Relaxed structures: F-43m CdTe(110) on Fd-3m Si(100)

3 cells of CdTe(110) on 6 of Si(100), with [1-1-2] along [011]; the film is strained by +1.9% and −3.9% in the plane and +1.3% along its normal. The learned potential PET-MAD placed the film on the substrate, for up to three pairs of terminations. DFT then relaxed up to 6 Å on each side of the interface, with the rest of the substrate held and the rest of the film rigid, and the same atoms of each slab alone.

The interface (30 Cd, 12 H, 102 Si and 30 Te atoms), relaxed in r2SCAN+rVV10:
174
Lattice="7.6806 0 0 0 11.5209 0 0 0 60.48" pbc="T T F"
H 1.923 1.66 7.086
H 5.763 1.66 7.086
H 1.923 5.5 7.086
H 5.763 5.5 7.086
H 1.923 9.34 7.086
H 5.763 9.34 7.086
H 1.915 3.691 8.236
H 5.755 3.691 8.236
H 1.915 7.531 8.236
H 5.755 7.531 8.236
H 1.915 11.371 8.236
H 5.755 11.371 8.236
Si 1.92 2.223 8.46
Si 5.76 2.223 8.46
Si 1.92 6.063 8.46
Si 5.76 6.063 8.46
Si 1.92 9.904 8.46
Si 5.76 9.904 8.46
Si 3.839 1.896 9.751
Si 7.679 1.896 9.751
Si 3.839 5.736 9.751
Si 7.679 5.736 9.751
Si 3.839 9.576 9.751
Si 7.679 9.576 9.751
Si 0 3.818 11.107
Si 3.841 3.818 11.107
Si 0 7.658 11.107
Si 3.841 7.658 11.107
Si 0 11.498 11.107
Si 3.841 11.498 11.107
Si 1.92 0.002 12.464
Si 5.76 0.002 12.464
Si 1.92 3.842 12.464
Si 5.76 3.842 12.464
Si 1.92 7.683 12.464
Si 5.76 7.683 12.464
Si 1.92 1.92 13.818
Si 5.76 1.92 13.818
Si 1.92 5.76 13.818
Si 5.76 5.76 13.818
Si 1.92 9.601 13.818
Si 5.76 9.601 13.818
Si 0 1.92 15.176
Si 3.84 1.92 15.176
Si 0 5.76 15.176
Si 3.84 5.76 15.176
Si 0 9.601 15.176
Si 3.84 9.601 15.176
Si 0 0 16.534
Si 3.84 0 16.534
Si 0 3.84 16.534
Si 3.84 3.84 16.534
Si 0 7.681 16.534
Si 3.84 7.681 16.534
Si 1.92 0 17.891
Si 5.76 0 17.891
Si 1.92 3.84 17.891
Si 5.76 3.84 17.891
Si 1.92 7.681 17.891
Si 5.76 7.681 17.891
Si 1.92 1.92 19.249
Si 5.76 1.92 19.249
Si 1.92 5.76 19.249
Si 5.76 5.76 19.249
Si 1.92 9.601 19.249
Si 5.76 9.601 19.249
Si 0 1.92 20.607
Si 3.84 1.92 20.607
Si 0 5.76 20.607
Si 3.84 5.76 20.607
Si 0 9.601 20.607
Si 3.84 9.601 20.607
Si 0 0 21.965
Si 3.84 0 21.965
Si 0 3.84 21.965
Si 3.84 3.84 21.965
Si 0 7.681 21.965
Si 3.84 7.681 21.965
Si 1.92 0 23.322
Si 5.76 0 23.322
Si 1.92 3.84 23.322
Si 5.76 3.84 23.322
Si 1.92 7.681 23.322
Si 5.76 7.681 23.322
Si 1.92 1.92 24.68
Si 5.76 1.92 24.68
Si 1.92 5.76 24.68
Si 5.76 5.76 24.68
Si 1.92 9.601 24.68
Si 5.76 9.601 24.68
Si 0.003 1.866 26.024
Si 3.838 5.818 26.033
Si 3.83 9.541 26.046
Si 0.008 9.659 26.04
Si 3.837 1.947 26.066
Si 0.005 5.717 26.052
Si 0.004 7.707 27.298
Si 3.841 11.471 27.34
Si 0.003 3.738 27.39
Si 3.833 3.937 27.389
Si 0.051 0.026 27.492
Si 3.807 7.665 27.511
Si 5.721 0.007 28.727
Si 5.851 7.707 28.737
Si 5.753 3.815 28.751
Si 1.914 3.859 28.764
Si 1.783 7.672 28.807
Si 2.034 11.486 28.855
Si 6.404 5.755 29.943
Si 2.758 1.947 29.974
Si 5.202 1.906 30.02
Si 1.166 5.74 30.03
Si 5.697 9.618 30.111
Si 2.025 9.551 30.226
Te 7.663 10.009 31.726
Cd 3.947 8.997 31.792
Cd 6.814 1.455 31.949
Cd 2.309 5.24 32.198
Te 5.043 6.163 32.154
Te 1.883 2.32 32.353
Cd 0.823 8.916 34.403
Te 3.494 9.842 34.436
Cd 3.377 1.126 34.453
Cd 6.092 4.997 34.515
Te 0.996 6.104 34.535
Te 5.973 2.181 34.555
Cd 7.277 1.173 36.805
Te 2.215 2.181 36.803
Cd 2.156 5.014 36.805
Te 4.775 6.021 36.803
Cd 4.717 8.854 36.805
Te 7.335 9.862 36.803
Cd 3.437 1.173 39.144
Te 6.055 2.181 39.142
Cd 5.997 5.014 39.144
Te 0.935 6.021 39.142
Cd 0.876 8.854 39.144
Te 3.495 9.862 39.142
Cd 7.277 1.173 41.482
Te 2.215 2.181 41.48
Cd 2.156 5.014 41.482
Te 4.775 6.021 41.48
Cd 4.717 8.854 41.482
Te 7.335 9.862 41.48
Cd 3.437 1.173 43.821
Te 6.055 2.181 43.819
Cd 5.997 5.014 43.821
Te 0.935 6.021 43.819
Cd 0.876 8.854 43.821
Te 3.495 9.862 43.819
Cd 7.277 1.173 46.159
Te 2.215 2.181 46.157
Cd 2.156 5.014 46.159
Te 4.775 6.021 46.157
Cd 4.717 8.854 46.159
Te 7.335 9.862 46.157
Cd 3.437 1.173 48.497
Te 6.055 2.181 48.496
Cd 5.997 5.014 48.497
Te 0.935 6.021 48.496
Cd 0.876 8.854 48.497
Te 3.495 9.862 48.496
Te 2.176 2.225 50.782
Te 4.736 6.066 50.782
Te 7.296 9.906 50.782
Cd 7.226 1.236 50.921
Cd 2.106 5.076 50.921
Cd 4.666 8.916 50.921
Cd 3.8 0.861 52.565
Cd 6.361 4.702 52.565
Cd 1.24 8.542 52.565
Te 6.166 2.065 53.382
Te 1.046 5.905 53.382
Te 3.606 9.745 53.382

The strained slab of F-43m CdTe(110) alone (30 Cd and 30 Te atoms), relaxed in r2SCAN+rVV10:
60
Lattice="7.6806 0 0 0 11.5209 0 0 0 34.56" pbc="T T F"
Te 2.321 2.059 6.549
Te 4.88 5.898 6.549
Te 7.44 9.739 6.549
Cd 7.637 0.855 7.367
Cd 2.514 4.696 7.365
Cd 5.074 8.535 7.368
Cd 3.381 1.229 9.009
Cd 5.941 5.069 9.009
Cd 0.821 8.909 9.01
Te 6.01 2.219 9.15
Te 0.891 6.059 9.15
Te 3.45 9.9 9.151
Cd 7.27 1.168 11.434
Te 2.208 2.176 11.433
Cd 2.15 5.008 11.434
Te 4.768 6.016 11.433
Cd 4.71 8.849 11.434
Te 7.328 9.856 11.433
Cd 3.43 1.168 13.773
Te 6.048 2.176 13.771
Cd 5.99 5.008 13.773
Te 0.928 6.016 13.771
Cd 0.87 8.849 13.773
Te 3.488 9.856 13.771
Cd 7.27 1.168 16.111
Te 2.208 2.176 16.11
Cd 2.15 5.008 16.111
Te 4.768 6.016 16.11
Cd 4.71 8.849 16.111
Te 7.328 9.856 16.11
Cd 3.43 1.168 18.45
Te 6.048 2.176 18.448
Cd 5.99 5.008 18.45
Te 0.928 6.016 18.448
Cd 0.87 8.849 18.45
Te 3.488 9.856 18.448
Cd 7.27 1.168 20.788
Te 2.208 2.176 20.787
Cd 2.15 5.008 20.788
Te 4.768 6.016 20.787
Cd 4.71 8.849 20.788
Te 7.328 9.856 20.787
Cd 3.43 1.168 23.127
Te 6.048 2.176 23.125
Cd 5.99 5.008 23.127
Te 0.928 6.016 23.125
Cd 0.87 8.849 23.127
Te 3.488 9.856 23.125
Te 2.169 2.22 25.411
Te 4.73 6.06 25.411
Te 7.29 9.9 25.411
Cd 7.22 1.23 25.55
Cd 2.099 5.071 25.55
Cd 4.659 8.911 25.55
Cd 3.794 0.856 27.194
Cd 6.354 4.696 27.194
Cd 1.234 8.536 27.194
Te 6.16 2.059 28.011
Te 1.039 5.9 28.011
Te 3.6 9.74 28.011
